Relaxed structures: Au3Zr on amorphous ZrO2

The learned potential PET-MAD made the oxide and the electrode by melting and quenching. DFT then relaxed the atoms toward forces of 0.1 eV/Å.

A periodic stack of oxide and electrode (Au49O84Zr58), relaxed in r2SCAN:
191
Lattice="10.5 0 0 0 10.5 0 0 0 27.0649" pbc="T T T"
Zr 3.478 2.185 0.065
O 6.976 5.219 0.129
Zr 4.279 9.078 0.134
Zr 1.368 5.968 0.458
O 3.524 7.08 0.522
Zr 9.583 9.182 0.603
Zr 10.256 2.252 0.859
O 8.2 7.644 0.874
O 3.557 0.267 1.125
Zr 7.026 1.047 1.105
O 0.706 4.14 1.087
O 5.381 2.559 1.234
O 0.402 0.225 1.331
O 0.47 7.641 1.262
O 8.226 2.768 1.513
O 5.457 8.41 1.706
O 8.024 9.898 1.85
O 2.769 2.544 2.033
Zr 7.062 4.447 2.027
O 5.15 5.461 1.959
O 2.74 8.681 2.341
O 2.316 5.873 2.374
Zr 2.068 0.065 2.54
Zr 7.297 8.089 2.704
Zr 4.066 7.11 2.773
O 0.144 2.377 2.99
O 7.803 6.033 2.955
O 6.162 0.897 3.063
Zr 1.517 3.977 3.141
Zr 4.562 2.396 3.226
Zr 1.027 7.466 3.301
O 0.149 5.524 3.46
O 9.374 7.949 3.495
O 6.125 3.726 3.732
O 0.921 9.519 3.949
O 3.28 0.836 4.005
O 5.64 7.417 4.034
O 8.819 0.592 4.202
O 3.329 3.808 4.235
O 8.638 4.058 4.594
Zr 9.108 6.034 4.638
O 2.774 7.316 4.552
O 7.592 8.969 4.849
Zr 6.866 0.537 4.913
Zr 9.721 2.32 4.923
Zr 9.727 9.433 5.078
O 0.946 3.577 5.192
O 5.236 1.962 5.353
O 0.241 7.275 5.401
Zr 6.701 3.871 5.677
O 7.262 6.017 5.708
O 5.356 9.745 5.655
Zr 3.839 0.531 5.923
O 7.757 2.113 5.921
O 0.109 0.758 5.978
Zr 6.141 7.774 5.976
Zr 2.73 3.758 6.204
O 4.883 4.476 6.494
Zr 2.047 7.537 6.462
O 2.464 1.8 6.748
O 2.726 9.565 6.893
O 2.487 5.628 6.96
O 4.341 7.49 7.06
Zr 1.108 0.411 7.687
Au 9.43 4.24 7.811
Au 9.915 8.654 7.776
Zr 4.413 5.556 8.162
Au 7.313 6.108 8.401
Au 7.106 9.058 8.36
Au 5.271 1.095 8.521
Zr 4.189 8.965 8.63
Au 9.056 0.58 8.872
Au 3.267 3.285 9.211
Au 0.868 5.437 9.499
Au 6.251 3.766 9.594
Au 1.536 8.232 9.553
Au 0.471 2.522 9.715
Au 2.705 0.352 10.162
Au 9.338 7.408 10.35
Zr 8.845 4.631 10.595
Au 3.774 6.916 10.552
Zr 6.486 7.148 10.816
Au 7.888 1.974 10.902
Au 7.661 9.69 11.065
Zr 0.153 10.403 11.181
Zr 5.155 1.726 11.351
Au 4.668 9.459 11.538
Au 2.525 2.604 11.896
Au 4.747 4.573 11.857
Zr 1.933 5.313 12.011
Au 10.117 2.588 12.43
Au 1.651 8.118 12.523
Au 7.13 5.634 13.05
Au 9.949 5.228 13.122
Zr 9.238 7.935 13.096
Au 2.271 0.215 13.267
Au 8.889 0.274 13.358
Au 6.949 2.705 13.431
Au 4.189 6.879 13.514
Au 6.433 8.59 13.507
Au 5.124 0.596 13.987
Zr 4.247 3.349 14.362
Au 1.384 2.785 14.514
Au 2.008 5.509 14.774
Au 0.634 8.035 15.267
Zr 3.354 8.892 15.272
Zr 0.319 0.358 15.358
Au 8.984 6.259 15.5
Au 8.341 9.064 15.577
Zr 9.511 3.548 15.687
Au 6.759 4.223 15.719
Au 7.856 1.357 15.819
Zr 6.267 7.062 15.773
Au 3.269 1.169 16.039
Au 4.318 5.228 16.552
Au 5.639 10.331 16.743
Au 2.293 3.523 17.196
Au 1.96 6.558 17.466
Au 1.683 9.703 17.529
Zr 5.227 2.706 17.628
Au 4.303 7.916 17.674
Au 0.268 1.845 17.813
Zr 9.813 7.663 17.859
Au 10.423 4.702 18.088
Au 7.718 5.668 18.078
Au 7.053 8.367 18.146
Au 8.97 10.377 18.162
Au 8.093 2.875 18.281
O 4.709 3.06 19.442
O 4.962 6.266 19.92
O 10.209 7.624 19.869
Zr 6.699 6.911 20.672
Zr 9.961 9.601 20.658
O 1.231 10.341 20.712
O 6.984 1.896 20.925
O 4.777 0.447 21.089
O 1.72 5.516 21.064
O 8.334 5.739 21.228
O 7.028 8.803 21.192
Zr 8.169 3.536 21.274
O 3.097 8.223 21.314
Zr 4.824 2.578 21.352
Zr 3.659 6.322 21.38
O 10.193 3.983 21.53
Zr 10.3 6.289 21.456
O 2.748 1.905 21.651
Zr 2.952 10.161 21.671
Zr 1.666 3.57 21.877
Zr 6.678 0.15 21.965
O 8.809 0.063 21.976
O 6.375 4.154 22.044
O 5.51 6.801 22.33
O 9.979 8.273 22.31
O 3.663 4.21 22.353
O 5.687 1.933 23.166
O 8.439 2.977 23.348
O 0.311 6.285 23.465
O 3.281 6.505 23.52
O 2.095 9.692 23.516
O 5.178 9.697 23.498
Zr 8.858 9.176 23.77
O 1.409 3.698 23.861
O 7.436 0.151 24.1
Zr 6.59 3.876 24.071
Zr 5.296 7.71 24.115
O 7.409 7.786 24.13
O 10.162 0.324 24.444
Zr 1.9 7.683 24.363
Zr 3.221 4.502 24.594
O 8.117 5.206 24.642
Zr 5.4 0.84 24.849
Zr 10.149 4.817 24.805
O 5.208 5.254 24.845
Zr 8.722 1.676 24.97
O 4.118 2.679 25.096
Zr 1.562 0.198 25.248
O 3.674 8.231 25.292
O 6.831 2.369 25.517
O 1.801 5.854 25.504
O 3.6 0.336 25.743
O 9.143 8.61 25.761
O 9.83 3.093 25.912
O 1.253 8.945 25.975
Zr 7.94 6.849 26.061
O 5.884 7.463 26.191
O 9.93 5.966 26.386
O 1.537 1.808 26.603
O 3.384 4.382 26.789
O 5.936 10.489 26.757
O 8.846 0.813 26.929
Zr 4.963 5.728 27.023

A periodic stack of oxide and electrode (Au49O84Zr58), relaxed in r2SCAN:
191
Lattice="10.5 0 0 0 10.5 0 0 0 26.9901" pbc="T T T"
Zr 6.872 5.676 0.009
Zr 6.851 1.22 0.093
Zr 1.784 3.722 0.172
O 7.932 9.961 0.217
O 2.739 1.848 0.375
Zr 9.249 3.344 0.726
O 0.192 4.978 1.14
O 2.988 7.104 1.059
Zr 1.809 8.895 1.304
O 7.983 4.777 1.495
Zr 8.966 8.855 1.569
O 5.538 1.797 1.651
O 8.172 1.833 1.71
O 0.333 2.536 1.703
O 0.055 7.444 1.657
O 0.215 10.093 1.679
O 3.161 3.929 1.795
O 3.422 10.294 1.809
O 5.619 5.481 1.901
Zr 3.598 1.957 2.305
Zr 3.724 5.844 2.561
O 7.931 7.54 2.761
Zr 10.416 1.097 3.04
O 5.996 10.096 3.142
Zr 0.026 6.054 3.157
O 8.611 10.136 3.174
Zr 7.108 5.313 3.308
O 2.144 8.55 3.29
O 1.919 1.349 3.425
Zr 7.084 1.392 3.429
O 4.527 7.435 3.545
O 1.854 5.508 3.623
Zr 4.141 9.395 3.703
O 9.08 4.862 3.872
O 6.536 3.421 3.967
O 9.057 2.045 4.272
O 4.178 1.888 4.405
Zr 7.223 8.787 4.365
O 4.2 4.992 4.537
O 10.348 7.537 4.51
O 6.804 6.619 4.848
O 0.374 0.106 5.142
O 1.063 3.163 5.17
Zr 1.427 8.613 5.244
O 7.238 0.458 5.26
O 2.978 10.021 5.298
O 5.415 8.843 5.372
Zr 2.279 1.466 5.462
Zr 5.152 3.391 5.598
Zr 9.598 3.665 5.63
Zr 2.188 4.97 5.668
Zr 4.928 6.889 5.729
O 2.811 7.01 5.766
O 8.56 8.77 5.882
O 0.311 5.477 5.968
Zr 9.021 0.415 6.16
O 3.187 3.167 6.607
Zr 9.359 6.998 6.589
O 6.73 3.081 6.684
O 8.491 5.095 6.686
O 5.19 5.123 6.824
O 9.299 2.219 6.905
O 0.598 8.078 7.037
Zr 6.896 4.739 7.909
Au 6.812 7.506 8.059
Au 0.818 0.905 8.473
Au 3.936 7.836 8.598
Au 3.338 0.088 8.735
Zr 2.925 2.899 8.742
Au 6.02 10.012 8.651
Au 5.774 2.153 8.755
Au 0.219 3.74 8.83
Zr 1.044 8.561 8.934
Au 8.887 10.009 8.918
Au 2.549 5.662 9.331
Au 9.235 7.046 9.537
Au 5.091 4.41 10.144
Au 8.219 1.859 10.388
Au 8.09 4.675 10.495
Au 6.429 7.075 10.88
Zr 4.36 9.169 11.005
Zr 0.346 5.232 11.165
Au 0.542 10.208 11.19
Au 0.283 2.37 11.338
Au 6.973 9.953 11.347
Zr 5.616 1.997 11.507
Au 2.711 3.667 11.558
Au 1.662 7.718 11.57
Au 3.114 0.882 11.906
Zr 4.056 6.081 11.984
Au 9.061 8.317 12.162
Au 6.536 4.995 12.851
Zr 8.899 0.693 13.094
Au 9.042 3.732 13.071
Zr 6.522 8.015 13.524
Au 3.531 8.347 13.642
Au 1.966 5.59 13.673
Au 1.115 0.107 13.933
Au 4.085 3.214 13.911
Au 6.726 2.302 13.993
Zr 1.244 2.881 13.984
Au 0.458 7.859 14.156
Zr 4.278 0.449 14.44
Au 4.804 5.914 14.916
Au 10.281 5.112 15.228
Au 6.96 10.358 15.161
Au 8.438 7.402 15.43
Zr 7.54 4.81 15.47
Au 9.258 2.192 15.563
Au 9.608 9.954 15.832
Au 5.103 8.499 16.094
Au 2.275 8.792 16.088
Au 2.283 1.233 16.25
Au 2.456 4.264 16.253
Au 5.317 3.429 16.425
Au 2.863 6.564 17.686
Au 10.335 7.647 17.653
Zr 7.534 8.972 17.747
Au 6.364 1.063 17.846
Au 8.096 3.394 17.895
Zr 0.162 4.902 17.962
Au 0.141 2.157 18.077
Au 7.784 6.107 18.117
Au 0.962 10.086 18.172
Zr 4.005 10.129 18.167
Au 3.416 2.4 18.437
Au 5.309 7.465 18.672
Zr 5.158 4.707 18.84
O 7.972 9.072 19.782
O 0.766 5.219 19.862
O 4.163 9.971 20.133
Zr 9.963 8.722 20.277
O 5.891 3.563 20.421
O 3.688 4.843 20.456
Zr 2.521 6.503 20.452
O 1.532 8.389 20.825
Zr 6.138 9.307 20.796
O 8.835 3.762 20.904
Zr 3.972 2.987 21.172
O 9.813 10.309 21.417
O 9.527 6.965 21.456
Zr 10.229 4.987 21.605
O 2.645 1.355 21.719
O 3.869 7.51 21.747
Zr 2.846 9.651 21.743
O 7.008 0.312 21.925
Zr 7.17 3.704 22.016
O 6.824 7.801 22.144
O 1.58 5.889 22.182
O 4.744 9.758 22.546
O 5.364 2.478 22.771
O 3.059 3.665 22.901
Zr 8.825 0.331 23.031
O 5.831 5.009 22.977
O 8.601 4.982 23.167
Zr 5.23 7.022 23.202
Zr 8.55 7.087 23.322
O 1.607 10.081 23.34
O 7.925 2.338 23.372
O 0.488 3.854 23.379
Zr 1.835 1.866 23.508
Zr 5.664 0.638 23.615
O 9.386 8.939 23.765
O 10.299 1.456 23.955
Zr 1.966 5.312 24.071
O 2.325 7.451 24.305
O 3.436 0.987 24.417
Zr 4.735 3.707 24.495
O 10.348 6.673 24.5
O 7.211 10.238 24.542
Zr 9.279 3.362 24.573
O 4.019 5.752 24.585
Zr 0.801 8.661 24.571
O 7.072 6.996 24.662
O 4.904 8.373 24.749
O 2.754 3.525 25.278
O 5.449 1.803 25.512
O 5.906 4.377 25.949
Zr 6.758 8.662 25.946
Zr 3.628 7.312 26.023
O 0.187 3.129 26.116
O 8.833 4.929 26.067
O 8.208 2.384 26.151
O 1.715 5.689 26.181
O 2.726 9.232 26.332
Zr 3.775 0.485 26.353
O 0.345 8.462 26.505
Zr 10.225 6.418 26.665
O 5.491 10.09 26.78
O 5.53 7.229 26.9
O 8.277 7.4 26.982

A periodic stack of oxide and electrode (Au49O84Zr58), relaxed in r2SCAN:
191
Lattice="10.5 0 0 0 10.5 0 0 0 26.8815" pbc="T T T"
O 5.529 2.51 0.012
Zr 4.561 0.601 0.077
O 5.556 5.357 0.138
Zr 7.545 9.392 0.113
O 2.965 2.139 0.174
Zr 7.651 2.084 0.246
Zr 3.807 4.124 0.226
O 9.53 3.169 0.282
O 1.548 8.163 0.511
O 0.828 0.707 0.762
O 8.747 0.497 0.889
O 9.503 8.691 0.917
O 2.791 5.719 1.063
O 6.3 0.25 1.189
O 7.842 5.955 1.192
O 3.231 10.156 1.185
O 0.118 5.774 1.636
Zr 5.848 6.656 1.689
O 1.332 3.293 1.754
O 4.489 8.072 1.975
O 7.106 8.338 1.999
O 7.51 3.02 2.074
Zr 2.404 1.487 2.186
Zr 9.742 3.745 2.275
O 4.053 3.825 2.333
Zr 2.463 8.529 2.319
Zr 9.1 7.094 2.424
Zr 9.992 10.389 2.431
O 4.448 1.271 2.482
Zr 5.494 9.795 2.944
Zr 2.253 4.884 2.967
Zr 5.758 2.687 3.08
O 1.507 10.351 3.08
O 10.026 1.878 3.166
O 0.162 8.355 3.176
O 8.752 5.159 3.358
O 5.911 5.99 3.514
O 2.407 6.843 3.59
O 6.523 0.84 3.903
O 3.739 9.568 3.903
O 0.477 4.248 4.074
O 8.976 10.042 4.163
O 2.353 2.034 4.256
O 8.662 7.329 4.532
O 6.268 8.872 4.734
O 5.619 3.238 4.939
O 3.016 4.768 4.906
Zr 2.57 0.062 5.208
Zr 0.269 2.347 5.2
Zr 9.399 5.372 5.225
Zr 6.295 6.874 5.222
Zr 10.321 8.645 5.254
Zr 7.474 10.354 5.448
O 0.54 0.342 5.62
Zr 2.593 6.675 5.715
O 1.891 8.651 5.683
O 9.087 3.395 5.826
O 0.372 6.636 5.781
O 7.449 5.395 6.029
O 4.517 6.949 6.003
Zr 3.422 3.14 6.108
O 3.744 1.132 6.375
O 7.368 1.455 6.539
Zr 6.982 3.379 6.516
O 1.496 2.995 6.56
O 8.871 9.192 6.72
O 5.057 3.757 7.307
Au 2.346 5.361 8.408
Au 1.377 8.082 8.567
Zr 8.865 8.974 8.701
Au 0.694 0.302 8.78
Au 6.703 7.009 8.826
Au 4.145 1.042 8.907
Au 6.224 9.693 9.007
Au 9.823 2.565 9.094
Au 7.803 4.493 9.137
Au 4.086 7.872 9.089
Zr 4.753 3.936 9.254
Au 9.81 6.415 9.347
Au 6.884 1.868 9.406
Au 2.195 2.877 9.769
Au 2.687 9.847 10.653
Zr 2.209 6.942 11.045
Au 4.837 5.995 11.125
Au 10.365 8.921 11.113
Au 8.035 0.029 11.369
Au 0.667 4.479 11.362
Au 7.914 6.427 11.393
Zr 5.125 0.716 11.507
Zr 0.229 1.222 11.477
Au 8.646 3.11 11.578
Au 5.873 3.427 11.797
Au 5.972 8.449 11.766
Zr 3.167 3.836 12.459
Au 10.361 6.676 12.778
Au 2.668 1.105 12.927
Au 1.798 8.864 13.247
Zr 8.518 8.648 13.354
Zr 6.421 5.671 13.548
Au 3.952 7.189 13.592
Au 9.047 4.599 13.94
Au 6.304 10.231 13.859
Zr 7.972 1.905 13.966
Au 0.809 2.971 14.082
Au 5.02 2.067 14.218
Au 0.026 0.262 14.263
Zr 1.666 5.772 14.601
Au 4.229 4.583 14.983
Zr 3.751 9.861 14.966
Au 6.41 7.886 15.281
Au 0.152 8.057 15.469
Au 6.958 3.874 15.713
Au 2.708 1.881 15.932
Au 8.382 10.029 15.888
Zr 8.62 6.272 16.047
Au 9.399 2.167 16.392
Au 3.737 6.853 16.558
Au 1.844 9.945 17.049
Au 2.296 4.385 17.176
Au 6.649 1.227 17.428
Au 4.932 3.407 17.562
Au 10.153 4.538 17.616
Au 6.268 6.178 17.667
Au 4.6 9.154 17.657
Zr 1.219 6.976 17.85
Au 10.013 9.306 18.176
Zr 7.173 9.052 18.295
Zr 3.641 1.102 18.6
Zr 7.665 3.645 18.592
Au 1.061 2.172 18.705
Au 8.785 6.731 18.862
Au 9.024 1.195 19.242
O 1.742 6.489 19.751
O 2.831 10.096 20.066
O 4.843 1.236 20.256
O 6.749 9.259 20.33
O 4.133 4.322 20.393
O 7.066 3.754 20.505
Zr 4.699 9.582 20.758
Zr 0.962 10.199 20.806
O 9.602 4.777 20.965
Zr 3.333 5.995 21.023
O 10.394 8.444 21.018
Zr 0.203 3.034 21.33
Zr 5.211 2.963 21.267
Zr 0.296 6.465 21.277
O 4.535 7.598 21.258
Zr 8.299 8.521 21.47
O 6.954 6.446 21.554
O 1.193 1.408 21.993
O 1.537 4.462 22.012
Zr 7.916 4.792 22.185
O 1.907 6.981 22.35
O 9.091 10.169 22.42
O 1.904 9.605 22.567
O 4.432 10.321 22.581
O 9.193 2.8 22.739
O 9.265 6.84 22.659
O 3.917 2.597 22.844
O 6.282 3.799 22.903
O 4.104 5.519 22.872
Zr 5.668 6.796 23.101
O 6.674 1.192 23.204
O 7.057 8.547 23.255
Zr 2.684 0.903 23.45
Zr 8.699 1.049 23.766
Zr 2.627 4.381 23.988
Zr 2.365 8.153 23.995
O 4.448 8.157 24.041
O 7.29 5.873 24.113
Zr 5.738 9.941 24.164
O 1.806 2.498 24.433
Zr 5.723 2.641 24.538
Zr 8.901 7.51 24.599
O 4.43 0.989 24.882
O 2.388 6.28 24.91
O 0.465 7.932 25.025
O 4.276 4.006 25.087
O 2.107 10.034 25.062
O 10.215 1.135 25.237
O 8.941 9.447 25.268
O 7.216 0.763 25.505
O 7.45 3.432 25.457
O 9.572 5.911 25.754
O 7.402 7.503 26.03
O 1.722 4.316 26.08
O 5.534 9.421 26.107
Zr 7.562 5.368 26.185
Zr 0.33 9.723 26.177
Zr 0.884 2.445 26.377
Zr 1.063 6.3 26.613

A periodic stack of oxide and electrode (Au49O84Zr58), relaxed in r2SCAN:
191
Lattice="10.5 0 0 0 10.5 0 0 0 26.5234" pbc="T T T"
Zr 7.435 8.963 0.035
O 6.174 4.186 0.135
Zr 8.012 5.608 0.147
Zr 6.924 2.086 0.209
O 8.79 3.363 0.208
O 8.31 0.315 0.276
Zr 4.157 10.311 0.429
Zr 4.529 5.645 0.482
O 2.721 6.444 0.848
O 0.104 1.611 0.995
O 8.483 7.535 1.198
O 2.805 1.212 1.272
O 0.697 4.11 1.312
O 0.217 9.368 1.391
O 5.322 1.415 1.518
O 3.582 4.168 1.604
O 5.929 9.294 1.659
O 0.448 6.797 1.912
O 3.287 9.29 2.039
O 8.156 4.905 2.091
O 5.415 6.492 2.138
Zr 9.444 3.085 2.208
O 7.659 2.052 2.251
Zr 1.27 0.378 2.415
Zr 1.892 5.366 2.387
Zr 3.884 2.434 2.698
Zr 9.655 8.038 2.93
Zr 6.769 0.278 2.967
O 8.527 9.771 3.125
Zr 4.514 8.184 3.165
Zr 6.727 5.451 3.392
O 10.324 1.576 3.485
O 5.335 3.892 3.694
O 10.4 4.177 3.725
O 2.992 6.779 3.731
O 2.389 1.556 3.802
O 8.121 6.893 4.044
O 0.598 9.457 4.045
O 5.157 1.262 4.092
O 2.615 4.13 4.109
O 5.999 9.212 4.34
O 0.204 6.915 4.587
O 7.791 4.188 4.745
O 7.67 1.146 4.817
O 3.441 9.172 4.81
Zr 0.984 2.78 4.934
O 5.554 6.524 4.857
Zr 9.434 0.166 4.974
Zr 6.367 2.731 5.127
Zr 9.524 5.35 5.24
Zr 1.785 8.074 5.234
Zr 3.913 5.216 5.262
Zr 7.18 7.783 5.794
O 8.689 8.998 5.805
Zr 4.829 10.309 5.847
O 0.122 1.333 6.016
O 0.204 4.207 6.245
O 5.208 4.02 6.316
O 2.797 6.549 6.314
O 5.569 1.56 6.627
O 8.2 6.153 6.717
O 5.833 8.879 6.916
Au 2.101 3.531 7.76
Zr 4.639 2.845 7.968
Au 1.208 8.775 8.024
Au 3.37 0.057 8.224
Zr 2.44 6.306 8.288
Au 0.881 1.151 8.481
Zr 8.229 5.707 8.701
Au 8.801 8.624 8.688
Au 7.718 0.643 8.946
Zr 5.769 8.943 8.994
Au 5.23 5.904 9.105
Au 6.915 3.403 9.496
Au 0.323 5.129 9.516
Au 9.488 2.754 9.616
Au 5.223 0.986 10.157
Au 3.33 8.025 10.169
Zr 0.064 7.645 10.649
Au 10.005 10.463 10.645
Zr 1.754 2.696 10.694
Au 7.292 7.315 10.725
Au 4.416 3.572 10.794
Au 2.538 0.009 11.268
Au 2.161 5.452 11.533
Au 8.957 5.106 11.618
Au 5.53 9.311 11.843
Zr 4.897 6.295 11.907
Au 9.913 2.465 12.377
Au 8.325 9.249 12.582
Au 6.538 3.94 12.7
Au 2.262 8.008 12.7
Zr 4.822 1.453 12.926
Zr 0.379 10.074 13.317
Au 2.014 1.805 13.42
Au 7.51 6.579 13.489
Au 10.41 6.815 13.481
Au 7.67 1.389 13.582
Au 3.74 4.004 13.565
Zr 0.835 4.217 14.097
Au 4.84 7.881 14.142
Au 3.223 10.097 14.449
Au 2.836 6.192 14.933
Au 8.299 3.952 15.089
Au 5.99 10.261 15.105
Au 10.124 1.794 15.18
Zr 5.667 5.335 15.305
Au 5.571 2.57 15.375
Au 9.052 9.536 15.379
Au 1.131 8.376 15.52
Zr 9.264 6.462 15.965
Au 6.831 7.807 16.041
Zr 2.893 1.881 16.206
Au 1.711 4.456 16.768
Au 3.11 9.62 17.232
Zr 7.566 2.682 17.607
Au 3.599 6.777 17.598
Au 7.873 0.036 17.66
Au 5.165 0.992 17.707
Au 4.586 3.982 17.657
Au 0.441 2.078 17.838
Au 7.102 5.481 17.764
Zr 0.313 9.915 17.752
Au 0.629 6.939 17.951
Au 9.74 4.495 18.191
Au 8.573 8.008 18.355
Zr 5.684 8.688 18.397
O 7.384 2.408 19.772
O 0.77 10.043 19.826
O 5.762 7.293 19.872
O 1.672 3.452 20.183
O 3.191 1.349 20.344
Zr 7.823 0.43 20.441
O 6.037 9.819 20.398
O 8.136 5.944 20.492
O 0.689 6.898 20.523
Zr 1.079 1.499 20.592
O 3.358 8.418 20.633
Zr 7.204 4.205 20.663
O 5.132 4.53 20.701
Zr 0.554 4.971 20.912
Zr 4.317 6.597 21.114
Zr 7.448 7.613 21.094
Zr 1.343 8.629 21.134
O 9.629 1.36 21.346
Zr 3.534 3.254 21.271
Zr 4.185 10.325 21.291
O 2.718 5.298 21.491
O 8.64 9.273 21.462
O 9.315 4.098 21.8
O 2.379 10.099 22.335
O 7.17 0.861 22.4
O 1.887 2.445 22.448
O 5.943 6.788 22.38
O 4.483 1.53 22.558
O 6.975 3.615 22.6
O 8.559 7.126 22.921
Zr 8.707 2.183 23.037
O 0.676 5.505 22.967
O 3.526 7.275 23.067
O 0.576 8.597 23.051
O 4.907 9.433 23.092
O 3.973 3.948 23.223
Zr 9.149 9.033 23.474
Zr 9.244 5.345 23.607
Zr 2.558 5.537 23.745
Zr 5.763 0.625 23.988
O 9.434 0.478 24.123
Zr 2.876 2.186 24.219
Zr 2.629 8.981 24.16
O 9.737 3.417 24.275
Zr 5.849 3.976 24.313
Zr 5.508 7.616 24.279
O 7.11 9.022 24.423
O 7.234 2.177 24.68
O 7.505 5.197 24.683
O 3.514 0.32 24.913
O 4.603 5.686 24.928
O 1.833 7.049 24.952
O 4.839 2.412 25.131
O 2.126 4.009 25.122
O 1.12 1.61 25.193
O 4.204 8.494 25.583
O 9.483 8.666 25.559
O 9.876 5.848 25.709
O 1.461 9.414 25.782
O 5.979 0.166 25.995
Zr 10.296 0.159 26.043
Zr 0.372 3.33 25.974
O 6.473 7.068 26.147
Zr 0.638 7.549 26.491

A periodic stack of oxide and electrode (Au49O84Zr58), relaxed in r2SCAN:
191
Lattice="10.5 0 0 0 10.5 0 0 0 26.9508" pbc="T T T"
Zr 1.923 2.572 0.23
Zr 1.891 8.212 0.184
Zr 9.577 0.337 0.291
O 0.26 9.228 0.305
Zr 7.361 2.978 0.628
O 3.203 4.162 0.583
Zr 9.703 5.719 0.605
O 3.625 6.657 0.973
O 0.946 6.601 1.052
O 5.755 9.707 1.111
O 3.212 1.314 1.222
O 6.246 7.13 1.335
O 0.615 1.359 1.505
O 0.756 3.988 1.541
O 2.989 9.22 1.545
O 8.506 4.397 1.635
O 5.908 1.764 1.692
O 5.822 4.399 1.675
O 8.445 9.545 1.759
O 8.454 1.63 1.996
Zr 2.34 5.379 2.011
O 8.988 6.852 2.113
Zr 4.577 8.035 2.298
Zr 6.923 0.105 2.631
Zr 2.144 0.385 2.744
Zr 7.242 5.832 2.754
Zr 10.008 2.692 2.981
Zr 5.262 3.151 3.277
O 3.432 4.271 3.32
O 0.664 9.406 3.296
O 2.894 7.024 3.431
Zr 9.397 8.406 3.358
O 3.717 1.727 3.724
O 5.444 6.704 3.701
O 5.557 9.312 3.664
O 1.16 1.884 4.032
O 9.947 4.375 3.985
O 6.879 4.258 4.115
O 3.057 9.759 4.246
O 6.23 1.409 4.289
O 7.948 7.064 4.313
O 8.03 9.675 4.421
O 0.149 7.149 4.583
O 9.14 1.695 4.841
Zr 3.915 5.918 4.964
Zr 1.698 8.4 5.088
Zr 4.417 0.399 5.162
Zr 2.622 3.088 5.185
Zr 6.515 8.089 5.196
O 4.687 3.858 5.285
O 2.028 5.16 5.253
Zr 0.013 5.261 5.637
Zr 7.54 0.812 5.898
O 0.924 10.013 5.954
O 5.7 6.292 6.134
O 3.48 7.619 6.061
O 5.968 9.988 6.138
Zr 0.16 1.314 6.183
O 0.795 3.223 6.249
O 3.195 1.496 6.263
Zr 6.564 4.34 6.289
O 8.602 4.894 6.572
O 6.51 2.344 6.898
O 9.012 0.722 7.316
Au 10.39 7.893 7.538
Zr 4.638 7.156 7.917
Au 7.474 8.12 7.913
Au 3.699 4.467 8.077
Zr 8.806 5.777 8.452
Au 1.162 5.238 8.572
Zr 5.69 2.24 8.926
Au 3.583 9.503 8.862
Au 1.063 10.374 9.015
Au 6.217 5.071 9.053
Au 2.885 2.029 9.174
Zr 8.893 0.256 9.362
Au 6.196 10.02 9.387
Au 0.287 2.588 9.693
Au 8.182 3.245 9.662
Zr 1.31 7.723 9.915
Au 9.01 8.014 10.384
Au 3.669 6.284 10.459
Au 6.314 7.232 10.817
Au 9.998 5.331 10.889
Au 4.316 3.583 11.123
Au 4.279 0.636 11.232
Au 6.734 1.871 11.649
Zr 1.492 0.782 11.654
Au 3.15 8.646 12.027
Au 1.575 3.531 12.122
Au 9.198 0.316 12.217
Zr 9.187 3.064 12.313
Au 6.737 4.695 12.269
Zr 6.579 9.624 12.251
Au 0.378 8.68 12.454
Au 1.449 6.213 12.702
Zr 8.673 6.616 13.031
Au 4.074 5.35 13.344
Au 5.96 7.342 13.663
Zr 4.704 2.597 13.783
Au 4.445 10.191 13.931
Au 2.124 1.756 14.28
Au 7.006 1.048 14.366
Au 8.533 9.122 14.447
Au 8.494 4.374 14.689
Zr 0.794 4.298 14.773
Zr 2.704 7.607 14.785
Au 9.741 1.833 14.901
Au 0.737 9.949 15.027
Au 0.005 7.147 15.204
Au 3.294 3.958 15.854
Au 7.818 6.84 15.943
Au 6.194 3.756 16.019
Zr 5.969 9.123 15.983
Au 4.792 6.321 16.133
Au 3.123 9.816 16.395
Au 4.473 1.678 16.821
Au 7.062 1.103 17.14
Au 1.725 5.901 17.069
Zr 1.741 1.749 17.29
Au 10.115 3.931 17.418
Au 9.642 1.231 17.675
Au 0.825 9.298 17.975
Au 8.5 9.27 18.139
Au 7.668 5.122 18.186
Zr 9.882 6.774 18.197
Zr 3.257 7.752 18.227
Au 6.221 7.466 18.334
Au 5.117 9.986 18.409
O 2.131 1.756 19.226
O 10.159 6.715 20.24
O 3.048 7.394 20.224
O 7.105 1.064 20.687
Zr 6.915 9.381 20.664
O 1.762 4.452 20.753
O 4.82 10.117 20.88
Zr 1.746 2.438 20.972
O 10.251 2.741 20.996
O 4.904 5.05 21.026
O 8.326 4.379 21.16
O 6.543 7.546 21.266
Zr 10.265 4.962 21.435
Zr 3.299 9.002 21.541
Zr 8.353 2.307 21.574
Zr 6.708 5.611 21.55
Zr 3.173 5.75 21.552
O 8.695 9.279 21.728
O 1.349 9.481 21.818
O 3.555 2.226 21.902
Zr 10.295 8.099 21.851
Zr 5.386 1.27 22.083
O 6.583 2.95 22.399
O 1.195 6.53 22.514
O 9.102 6.48 22.75
O 3.863 7.441 22.756
O 6.524 10.209 22.842
O 1.42 1.712 23.246
O 0.165 4.165 23.227
O 8.966 1.343 23.324
O 2.91 4.66 23.286
O 3.413 9.951 23.341
O 6.528 5.435 23.543
O 10.242 9.063 23.826
Zr 8.214 9.787 23.848
O 5.005 1.884 23.969
Zr 3.172 2.756 24.028
Zr 1.368 10.306 24.027
O 8.375 3.819 24.346
Zr 1.365 5.532 24.355
Zr 6.329 3.457 24.461
O 7.451 8.033 24.474
Zr 10.035 2.662 24.594
Zr 8.235 6.063 24.575
Zr 4.012 8.289 24.647
O 4.515 4.152 25.196
O 1.463 3.537 25.355
O 2.509 6.886 25.389
O 10.162 5.597 25.511
O 2.434 9.353 25.528
O 0.353 0.881 25.55
O 5.223 9.67 25.616
O 3.183 1.615 25.757
O 5.305 7.097 25.792
O 8.113 10.074 25.97
O 6.282 2.013 26.123
O 6.857 4.617 26.239
O 9.105 2.412 26.53
O 8.297 6.885 26.538
Zr 6.848 8.386 26.574
Zr 4.815 0.784 26.799
Zr 4.927 5.317 26.801
